Relaxed surfaces of Ni4Ir (I4/m)

Miller indices refer to the conventional cell with roughly a = 5.7 Å, c = 3.6 Å. A slab's termination, or an adsorbate's site, needn't be the most stable one. Unless it was free, the lattice is the bulk crystal's, which may come from another functional.

A (121) slab with O added as an adsorbate (Ir8Ni32O, net moment 26 μB), relaxed in RPBE with the first 20 atoms held:
41
Lattice="-2.2277 6.4209 0 -8.8993 0 0 0 0 20.621" pbc="T T F"
Ni -7.416 0.016 5.943
Ni -2.966 0.016 5.943
Ni -7.417 2.552 5.916
Ni -2.967 2.552 5.916
Ni -9.657 3.862 5.925
Ni -5.207 3.862 5.925
Ni -7.411 5.145 5.936
Ni -2.962 5.145 5.936
Ir -5.192 1.276 5.978
Ir -0.742 1.276 5.978
Ni -5.932 0.004 8.024
Ni -1.482 0.004 8.024
Ni -8.148 1.275 8.031
Ni -3.699 1.275 8.031
Ni -5.943 2.575 8.022
Ni -1.493 2.575 8.022
Ir -8.162 3.853 7.975
Ir -3.712 3.853 7.975
Ni -10.379 5.147 8.022
Ni -5.929 5.147 8.022
Ir -4.445 0.004 10.133
Ni -6.67 1.284 10.089
Ni -2.224 1.29 10.1
Ni -8.913 2.583 10.075
Ni -4.448 2.58 10.102
Ni -2.234 3.847 10.104
Ni -6.661 3.855 10.107
Ni -8.911 5.141 10.087
Ni -4.461 5.135 10.095
Ir -0.01 0 10.153
Ir -7.427 2.585 12.127
Ni -9.607 3.863 12.146
Ni -7.417 0.017 12.186
Ni -2.991 0.078 12.177
Ni -5.242 1.263 12.181
Ni -0.769 1.336 12.179
Ir -2.953 2.584 12.225
Ni -7.443 5.141 12.168
Ni -2.982 5.201 12.249
Ni -5.262 3.878 12.286
O -3.753 3.936 13.403

A (121) slab with O added as an adsorbate (Ir8Ni32O, net moment 26.4 μB), relaxed in RPBE with the first 20 atoms held:
41
Lattice="-2.2277 6.4209 0 -8.8993 0 0 0 0 20.621" pbc="T T F"
Ni -7.416 0.016 5.943
Ni -2.966 0.016 5.943
Ni -7.417 2.552 5.916
Ni -2.967 2.552 5.916
Ni -9.657 3.862 5.925
Ni -5.207 3.862 5.925
Ni -7.411 5.145 5.936
Ni -2.962 5.145 5.936
Ir -5.192 1.276 5.978
Ir -0.742 1.276 5.978
Ni -5.932 0.004 8.024
Ni -1.482 0.004 8.024
Ni -8.148 1.275 8.031
Ni -3.699 1.275 8.031
Ni -5.943 2.575 8.022
Ni -1.493 2.575 8.022
Ir -8.162 3.853 7.975
Ir -3.712 3.853 7.975
Ni -10.379 5.147 8.022
Ni -5.929 5.147 8.022
Ir -8.883 0.003 10.148
Ni -6.668 1.288 10.075
Ni -2.212 1.278 10.083
Ni -8.892 2.575 10.099
Ni -4.466 2.571 10.091
Ni -6.682 3.842 10.097
Ni -2.225 3.852 10.088
Ni -8.902 5.133 10.105
Ni -4.455 5.131 10.084
Ir -4.454 0.009 10.152
Ir -2.971 2.575 12.125
Ni -5.159 3.88 12.14
Ni -0.789 1.298 12.178
Ir -7.442 2.613 12.213
Ni -9.645 3.832 12.166
Ni -7.4 5.086 12.162
Ni -2.98 5.114 12.171
Ni -5.169 6.418 12.183
Ni -5.149 1.271 12.303
Ni -9.652 6.354 12.268
O -6.695 1.259 13.395

A (121) slab with O added as an adsorbate (Ir8Ni32O, net moment 26.7 μB), relaxed in RPBE with the first 20 atoms held:
41
Lattice="-2.2277 6.4209 0 -8.8993 0 0 0 0 20.621" pbc="T T F"
Ni -7.416 0.016 5.943
Ni -2.966 0.016 5.943
Ni -7.417 2.552 5.916
Ni -2.967 2.552 5.916
Ni -9.657 3.862 5.925
Ni -5.207 3.862 5.925
Ni -7.411 5.145 5.936
Ni -2.962 5.145 5.936
Ir -5.192 1.276 5.978
Ir -0.742 1.276 5.978
Ni -5.932 0.004 8.024
Ni -1.482 0.004 8.024
Ni -8.148 1.275 8.031
Ni -3.699 1.275 8.031
Ni -5.943 2.575 8.022
Ni -1.493 2.575 8.022
Ir -8.162 3.853 7.975
Ir -3.712 3.853 7.975
Ni -10.379 5.147 8.022
Ni -5.929 5.147 8.022
Ir -8.892 -0.001 10.132
Ir -4.449 0.003 10.128
Ni -6.662 1.281 10.084
Ni -2.223 1.268 10.112
Ni -8.913 2.578 10.077
Ni -4.462 2.599 10.098
Ni -6.67 3.855 10.107
Ni -2.227 3.853 10.086
Ni -8.888 5.126 10.117
Ni -4.46 5.137 10.107
Ir -7.451 2.523 12.126
Ir -2.954 2.585 12.126
Ni -5.208 1.349 12.162
Ni -0.742 1.297 12.189
Ni -9.63 3.833 12.165
Ni -2.908 5.129 12.173
Ni -9.62 6.408 12.179
Ni -2.951 0.043 12.291
Ni -5.17 3.826 12.297
Ni -7.425 5.139 12.275
O -5.904 5.146 13.346
